Relaxed structures from a DFT study of these cases:
- C on Si's site with added H near the interface of SiO2 on the polar faces of 4H-SiC
- C on Si's site near the interface of SiO2 on the polar faces of 4H-SiC

They can include metastable forms and reference structures, such as a clean host or a free molecule. Learned potentials proposed many of the starting structures, and made any amorphous part.

A periodic cell (C91H9O63Si120, charge -1), relaxed in HSE06:
283
Lattice="11.0972 0 0 -0.4268 11.089 0 -0.8096 0.6209 25.9901" pbc="T T T"
C 4.06 4.637 0.508
C 3.167 7.624 0.634
C 7.964 1.046 0.746
C 4.936 1.634 0.654
C 0.97 5.299 0.737
C 6.157 6.86 0.705
C 8.269 9.03 0.707
C 10.849 0.113 0.776
C 1.887 2.382 0.768
C 10.015 3.051 0.805
C 7.033 3.889 0.79
C 9.184 6.066 0.817
C 0.181 8.288 0.811
C 5.305 9.817 0.785
C 2.317 10.56 0.766
Si 3.628 2.9 1.242
Si 2.751 5.853 1.187
Si 5.737 5.128 1.305
Si 4.878 8.084 1.338
Si 7.031 10.326 1.288
Si 1.459 0.662 1.394
Si 6.597 2.174 1.369
Si 0.609 3.577 1.405
Si 8.737 4.319 1.408
Si 7.853 7.32 1.36
Si 1.893 8.818 1.356
Si 9.977 9.498 1.385
Si 4.035 11.042 1.373
Si 9.634 1.364 1.517
Si -0.225 6.584 1.453
C 2.751 5.845 3.131
C 6.593 2.148 3.248
C 3.623 2.905 3.155
C 5.729 5.111 3.2
C 7.875 7.317 3.238
C 4.882 8.067 3.209
C 1.904 8.806 3.233
C 7.03 10.312 3.199
C 4.033 11.036 3.242
C 1.468 0.667 3.263
C 9.604 1.386 3.345
C 0.621 3.606 3.276
C 8.737 4.355 3.274
C -0.22 6.571 3.3
C 9.991 9.518 3.254
Si 2.343 4.128 3.831
Si 4.449 6.341 3.829
Si 6.59 8.57 3.842
Si 6.163 0.426 3.884
Si 3.186 1.188 3.856
Si 0.216 1.889 3.946
Si 8.298 2.629 3.904
Si 5.309 3.386 3.85
Si 10.448 4.842 3.906
Si 7.438 5.593 3.862
Si 1.499 7.078 3.872
Si 9.581 7.804 3.896
Si 3.611 9.301 3.865
Si 0.609 10.024 3.881
Si 8.722 10.748 3.909
C 3.193 1.216 5.727
C 5.317 3.384 5.747
C 2.344 4.135 5.737
C 4.457 6.338 5.73
C 6.595 8.562 5.738
C 3.636 9.275 5.73
C 0.579 10.017 5.746
C 6.147 0.409 5.766
C 0.216 1.882 5.811
C 8.296 2.628 5.779
C 10.446 4.848 5.779
C 7.443 5.594 5.75
C 1.499 7.093 5.758
C 9.581 7.802 5.774
C 8.713 10.753 5.785
Si 1.538 0.615 6.437
Si 9.591 1.392 6.388
Si 6.578 2.124 6.379
Si 3.614 2.9 6.382
Si 0.644 3.616 6.383
Si 8.73 4.358 6.375
Si 5.731 5.109 6.362
Si 2.757 5.857 6.383
Si -0.204 6.585 6.372
Si 7.866 7.326 6.364
Si 4.888 8.063 6.366
Si 1.923 8.866 6.417
Si 10.003 9.53 6.396
Si 7 10.283 6.397
Si 3.962 11.007 6.422
H 2.331 10.541 7.035
C 5.727 5.113 8.246
C -0.216 6.582 8.249
C 7.862 7.333 8.24
C 1.445 0.706 8.331
C 9.569 1.394 8.262
C 6.582 2.133 8.263
C 3.613 2.884 8.288
C 0.644 3.638 8.262
C 8.731 4.359 8.254
C 2.763 5.838 8.283
C 4.887 8.066 8.267
C 1.899 8.757 8.313
C 10.014 9.538 8.286
C 7.02 10.278 8.291
C 4.079 11.034 8.325
Si 10.042 3.106 8.847
Si 6.993 3.86 8.833
Si 9.163 6.116 8.822
Si 2.332 10.527 8.838
Si 7.87 0.92 8.913
Si 4.89 1.655 8.947
Si 1.903 2.41 8.931
Si 4.033 4.605 8.914
Si 1.053 5.352 8.907
Si 6.163 6.834 8.886
Si 3.188 7.56 8.921
Si 0.198 8.297 8.907
Si 8.301 9.049 8.9
Si 5.317 9.788 8.929
Si -0.671 11.275 8.915
C 10.053 3.094 10.71
C 6.984 3.849 10.686
C 9.162 6.121 10.673
C 7.876 0.924 10.827
C 1.909 2.417 10.839
C 4.039 4.611 10.825
C 1.052 5.346 10.821
C 6.167 6.83 10.786
C 3.197 7.567 10.828
C 0.189 8.296 10.798
C 8.295 9.046 10.799
C 5.312 9.781 10.834
C 2.327 10.527 10.784
C -0.674 11.274 10.809
C 4.88 1.657 10.877
Si 8.733 4.355 11.088
Si 1.478 0.671 11.395
Si 6.604 2.166 11.449
Si 5.771 5.094 11.384
Si -0.257 6.564 11.394
Si 7.883 7.3 11.383
Si 1.9 8.811 11.404
Si 10.012 9.543 11.396
Si 7.019 10.28 11.438
Si 9.586 1.425 11.451
Si 3.601 2.904 11.501
Si 0.605 3.624 11.455
Si 2.765 5.846 11.451
Si 4.902 8.06 11.463
Si 4.012 10.997 11.466
C 8.739 4.338 12.813
C 1.475 0.678 13.262
C 5.817 5.082 13.269
C -0.286 6.531 13.298
C 7.901 7.269 13.282
C 1.878 8.797 13.288
C 10.014 9.557 13.268
C 7.02 10.28 13.33
C 9.581 1.454 13.432
C 6.621 2.179 13.384
C 0.562 3.627 13.412
C 2.784 5.858 13.358
C 4.92 8.054 13.409
C 4.019 10.981 13.401
C 3.582 2.924 13.466
Si 10.193 4.793 13.841
Si 7.638 5.436 13.787
Si 9.596 7.813 13.842
Si 8.356 2.882 13.87
Si 4.554 6.298 13.917
Si 1.421 7.074 13.887
Si 0.619 10.046 13.877
Si 8.729 10.775 13.927
Si 6.167 0.429 13.959
Si 3.16 1.146 13.956
Si 0.224 1.872 13.986
Si 5.348 3.415 13.957
Si 2.246 4.197 14.038
Si 6.663 8.526 13.956
Si 3.554 9.217 14.025
C 8.719 4.408 15.13
H 1.263 7.144 15.336
O 9.538 7.94 15.476
O 0.67 10.211 15.525
O 6.063 0.444 15.58
O 2.951 1.027 15.59
O 5.511 3.629 15.592
O 4.788 6.161 15.55
O 6.992 8.56 15.59
O 3.324 8.942 15.649
O 8.735 10.512 15.561
O 0.424 1.655 15.652
O 1.992 4.484 15.659
Si 8.487 9.001 16.118
Si 1.526 0.542 16.209
H 8.702 4.449 16.214
Si 5.181 4.914 16.512
Si 6.212 0.754 17.139
H 10.392 1.759 17.072
Si 2.398 5.138 17.088
O 2.44 6.752 17.092
Si 3.072 8.248 17.103
O 7.441 1.779 17.329
O 3.877 4.574 17.406
O 4.879 1.47 17.738
O 6.264 5.278 17.651
O 8.747 8.946 17.688
O 4.526 8.192 17.794
O 1.218 11.491 17.813
O 10.013 1.555 17.937
O 6.054 10.415 17.868
O 2.077 9.096 18.062
O 1.505 4.596 18.324
Si 8.604 2.159 18.381
O 8.707 3.781 18.514
Si 5.567 9.075 18.638
O 8.937 6.482 18.712
Si 8.381 7.991 18.931
Si 1.473 10.32 18.929
O 6.771 8.079 19.042
Si 4.543 2.221 19.135
Si 5.866 5.04 19.242
O 2.982 2.609 19.274
O 5.47 3.488 19.415
Si 8.684 5.075 19.487
Si 1.88 3.718 19.646
H 4.82 5.94 19.717
O 0.067 10.016 19.655
O 8.179 1.459 19.777
O 4.853 9.557 19.99
O 7.208 5.23 20.13
O 0.523 3.017 20.182
O 2.505 10.663 20.153
O 4.953 1.165 20.276
O 9.041 8.597 20.259
O 9.775 4.854 20.649
Si 4.052 10.77 20.667
Si 10.09 9.686 20.814
O 2.433 4.66 20.871
Si 8.675 1.164 21.278
Si -0.517 3.602 21.29
O 9.249 10.977 21.307
O 9.543 2.46 21.731
O 1.05 6.694 21.761
O -0.243 9.005 22.068
O 7.348 0.938 22.197
Si 1.657 5.246 22.176
O 4.516 10.691 22.215
O 0.416 4.215 22.483
Si 0.195 7.629 22.768
Si 5.624 11.535 23.064
O 9.974 6.786 23.225
O 2.538 5.497 23.506
O 5.226 1.579 23.834
O 1.151 7.918 24.043
O 8.838 4.458 24.127
O 4.112 3.701 24.235
O 9.754 2.032 24.335
O 5.074 5.996 24.314
O 3.933 8.186 24.282
O 6.671 8.253 24.293
O 2.373 10.115 24.343
O 6.167 10.655 24.288
O -0.001 11.256 24.347
O 2.634 1.577 24.376
O 8.708 10.382 24.353
Si 9.592 5.875 24.499
Si 3.68 5.176 24.619
Si 4.082 2.206 24.765
Si 5.317 7.516 24.835
Si 2.439 8.564 24.781
Si 7.311 9.678 24.848
Si 1.498 11.323 24.921
Si 9.631 11.631 24.91
Si 8.799 3.121 25.076
O -0.097 5.674 25.313
O 7.448 2.143 25.358
O 8.547 6.757 25.373
H 0.991 3.014 25.665
H 6.256 4.495 25.687
H -0.649 8.86 25.707
H 4.469 10.451 25.684

A periodic cell (C91H9O63Si120, charge -1), relaxed in HSE06:
283
Lattice="11.0972 0 0 -0.4268 11.089 0 -0.8096 0.6209 25.9901" pbc="T T T"
C 4.059 4.635 0.508
C 3.165 7.625 0.633
C 7.963 1.048 0.738
C 4.934 1.635 0.653
C 0.968 5.3 0.729
C 6.153 6.863 0.707
C 8.271 9.031 0.707
C 10.848 0.114 0.774
C 1.886 2.383 0.767
C 10.014 3.052 0.8
C 7.032 3.891 0.783
C 9.182 6.067 0.81
C 0.18 8.29 0.81
C 5.303 9.818 0.785
C 2.316 10.562 0.766
Si 3.626 2.898 1.244
Si 2.749 5.851 1.18
Si 5.736 5.129 1.303
Si 4.874 8.087 1.341
Si 7.032 10.328 1.28
Si 1.458 0.664 1.391
Si 6.597 2.177 1.361
Si 0.607 3.579 1.4
Si 8.736 4.32 1.402
Si -0.228 6.584 1.445
Si 7.852 7.321 1.357
Si 1.892 8.819 1.354
Si 9.979 9.5 1.388
Si 4.033 11.044 1.371
Si 9.631 1.365 1.512
C 2.749 5.842 3.121
C 6.594 2.152 3.239
C 3.619 2.9 3.163
C 5.727 5.111 3.195
C 7.875 7.319 3.233
C 4.876 8.072 3.217
C 1.902 8.806 3.234
C 7.034 10.314 3.189
C 4.033 11.038 3.242
C 1.466 0.67 3.261
C 9.601 1.388 3.34
C 0.618 3.608 3.27
C 8.734 4.357 3.268
C -0.224 6.571 3.291
C 9.995 9.522 3.262
Si 5.308 3.386 3.849
Si 2.341 4.128 3.831
Si 4.445 6.339 3.825
Si 6.592 8.574 3.837
Si 6.172 0.429 3.865
Si 3.181 1.181 3.861
Si 0.21 1.894 3.933
Si 8.297 2.633 3.899
Si 10.444 4.843 3.9
Si 7.436 5.595 3.86
Si 1.496 7.07 3.854
Si 9.581 7.804 3.895
Si 3.605 9.308 3.872
Si 0.615 10.029 3.885
Si 8.722 10.75 3.91
C 6.173 0.418 5.744
C 5.312 3.379 5.743
C 2.343 4.131 5.736
C 7.441 5.595 5.746
C 4.451 6.338 5.715
C 1.492 7.069 5.737
C 6.594 8.567 5.723
C 3.178 1.179 5.75
C 0.202 1.895 5.801
C 8.297 2.632 5.773
C 10.442 4.848 5.772
C 9.585 7.807 5.77
C 3.606 9.305 5.756
C 0.614 10.034 5.766
C 8.716 10.753 5.783
Si 1.485 0.664 6.423
Si 9.578 1.392 6.394
Si 6.585 2.135 6.381
Si 3.609 2.895 6.391
Si 0.643 3.628 6.388
Si 8.727 4.361 6.377
Si 5.726 5.111 6.362
Si 2.764 5.853 6.401
Si -0.214 6.578 6.374
Si 7.864 7.33 6.365
Si 4.892 8.059 6.359
Si 1.895 8.797 6.38
Si 10.007 9.534 6.405
Si 7.004 10.275 6.416
Si 4.036 11.038 6.382
C 5.73 5.103 8.241
C -0.214 6.575 8.246
C 7.871 7.33 8.236
C 4.927 8.024 8.214
C 1.852 8.787 8.234
C 4.042 11.079 8.24
C 1.497 0.654 8.304
C 9.575 1.387 8.261
C 6.587 2.13 8.258
C 3.611 2.902 8.285
C 0.649 3.63 8.261
C 8.732 4.356 8.251
C 2.767 5.876 8.29
C 9.995 9.537 8.284
C 6.979 10.271 8.298
Si 10.043 3.103 8.846
Si 6.993 3.854 8.832
Si 9.166 6.114 8.821
Si 7.864 0.9 8.912
Si 4.882 1.665 8.924
Si 1.912 2.388 8.92
Si 4.024 4.63 8.912
Si 1.07 5.357 8.907
Si 6.171 6.824 8.873
Si 3.215 7.678 8.94
Si 0.185 8.301 8.888
Si 8.274 9.056 8.899
Si 5.194 9.752 8.947
Si 2.403 10.455 8.937
Si -0.651 11.265 8.904
H 3.616 9.285 9.529
C 10.053 3.094 10.708
C 6.983 3.848 10.683
C 9.163 6.12 10.67
C 7.878 0.924 10.826
C 1.906 2.413 10.831
C 4.038 4.608 10.823
C 1.051 5.342 10.82
C 6.167 6.829 10.777
C 3.189 7.549 10.85
C 0.192 8.296 10.785
C 8.296 9.046 10.798
C 2.313 10.539 10.829
C -0.671 11.276 10.8
C 4.879 1.652 10.862
C 5.328 9.79 10.855
Si 8.732 4.355 11.085
Si 1.466 0.681 11.411
Si 9.585 1.426 11.446
Si 6.603 2.163 11.441
Si 0.604 3.623 11.45
Si 5.77 5.094 11.38
Si -0.256 6.563 11.388
Si 7.88 7.3 11.379
Si 1.898 8.8 11.421
Si 10.014 9.542 11.387
Si 7.026 10.282 11.444
Si 3.601 2.901 11.491
Si 2.763 5.837 11.457
Si 4.9 8.062 11.466
Si 4.021 10.997 11.482
C 8.738 4.338 12.81
C 1.47 0.683 13.274
C 5.817 5.081 13.266
C -0.286 6.531 13.292
C 7.9 7.269 13.279
C 1.874 8.794 13.301
C 10.016 9.558 13.262
C 7.025 10.282 13.338
C 9.581 1.454 13.43
C 6.619 2.177 13.379
C 0.562 3.627 13.411
C 2.782 5.852 13.367
C 4.921 8.053 13.415
C 4.018 10.983 13.412
C 3.581 2.921 13.461
Si 10.192 4.793 13.837
Si 7.637 5.437 13.783
Si 9.596 7.813 13.837
Si 8.354 2.881 13.866
Si 4.553 6.296 13.919
Si 1.419 7.068 13.893
Si 0.616 10.046 13.882
Si 8.731 10.776 13.928
Si 6.17 0.43 13.962
Si 3.158 1.149 13.961
Si 0.22 1.876 13.993
Si 5.347 3.413 13.952
Si 2.245 4.193 14.04
Si 6.665 8.527 13.958
Si 3.555 9.215 14.03
C 8.717 4.407 15.126
H 1.254 7.131 15.341
O 9.543 7.94 15.471
O 0.667 10.214 15.531
O 6.066 0.448 15.584
O 2.947 1.035 15.596
O 5.509 3.624 15.588
O 4.79 6.157 15.552
O 6.997 8.56 15.593
O 8.745 10.512 15.563
O 0.417 1.659 15.661
O 1.993 4.474 15.664
O 3.325 8.941 15.655
Si 8.494 9.001 16.116
Si 1.524 0.546 16.212
H 8.7 4.449 16.211
Si 5.183 4.908 16.511
Si 6.215 0.754 17.142
H 10.39 1.75 17.076
Si 2.402 5.133 17.09
O 2.445 6.747 17.095
Si 3.073 8.245 17.107
O 7.442 1.781 17.333
O 3.881 4.57 17.409
O 6.268 5.27 17.65
O 4.882 1.465 17.745
O 8.755 8.943 17.687
O 4.527 8.192 17.8
O 1.22 11.491 17.817
O 10.014 1.553 17.944
O 6.06 10.414 17.869
O 2.076 9.091 18.066
O 1.508 4.594 18.328
Si 8.605 2.159 18.383
O 8.711 3.78 18.517
Si 5.571 9.075 18.638
O 8.942 6.481 18.713
Si 8.386 7.99 18.929
Si 1.476 10.319 18.93
O 6.776 8.078 19.041
Si 4.546 2.22 19.14
Si 5.869 5.037 19.24
O 2.985 2.608 19.28
O 5.474 3.486 19.42
Si 8.685 5.075 19.487
Si 1.883 3.716 19.649
H 4.822 5.938 19.713
O 0.069 10.019 19.658
O 8.177 1.461 19.78
O 4.862 9.559 19.992
O 7.209 5.231 20.13
O 0.525 3.016 20.186
O 2.51 10.659 20.154
O 4.953 1.166 20.285
O 9.045 8.596 20.259
O 9.775 4.854 20.652
Si 4.056 10.768 20.668
Si 10.09 9.687 20.814
O 2.435 4.658 20.876
Si 8.675 1.164 21.279
Si -0.517 3.601 21.291
O 9.247 10.975 21.31
O 9.545 2.458 21.734
O 1.053 6.695 21.763
O -0.242 9.008 22.069
O 7.349 0.939 22.202
Si 1.656 5.245 22.177
O 4.518 10.686 22.219
O 0.414 4.217 22.486
Si 0.195 7.631 22.766
Si 5.624 11.533 23.065
O 9.973 6.787 23.22
O 2.535 5.496 23.51
O 5.223 1.575 23.836
O 1.149 7.919 24.045
O 8.836 4.458 24.122
O 4.116 3.701 24.234
O 9.755 2.032 24.335
O 5.072 5.999 24.317
O 3.931 8.188 24.281
O 6.67 8.253 24.296
O 2.373 10.117 24.343
O 6.168 10.656 24.292
O -0.002 11.255 24.347
O 2.63 1.581 24.376
O 8.709 10.381 24.352
Si 9.59 5.875 24.492
Si 3.679 5.175 24.619
Si 4.08 2.206 24.763
Si 5.313 7.518 24.836
Si 2.437 8.565 24.78
Si 7.312 9.678 24.848
Si 1.497 11.325 24.919
Si 9.631 11.631 24.908
Si 8.798 3.122 25.071
O -0.099 5.671 25.307
O 7.447 2.146 25.352
O 8.547 6.758 25.366
H 0.993 3.015 25.663
H 6.255 4.499 25.68
H -0.651 8.867 25.706
H 4.463 10.45 25.683
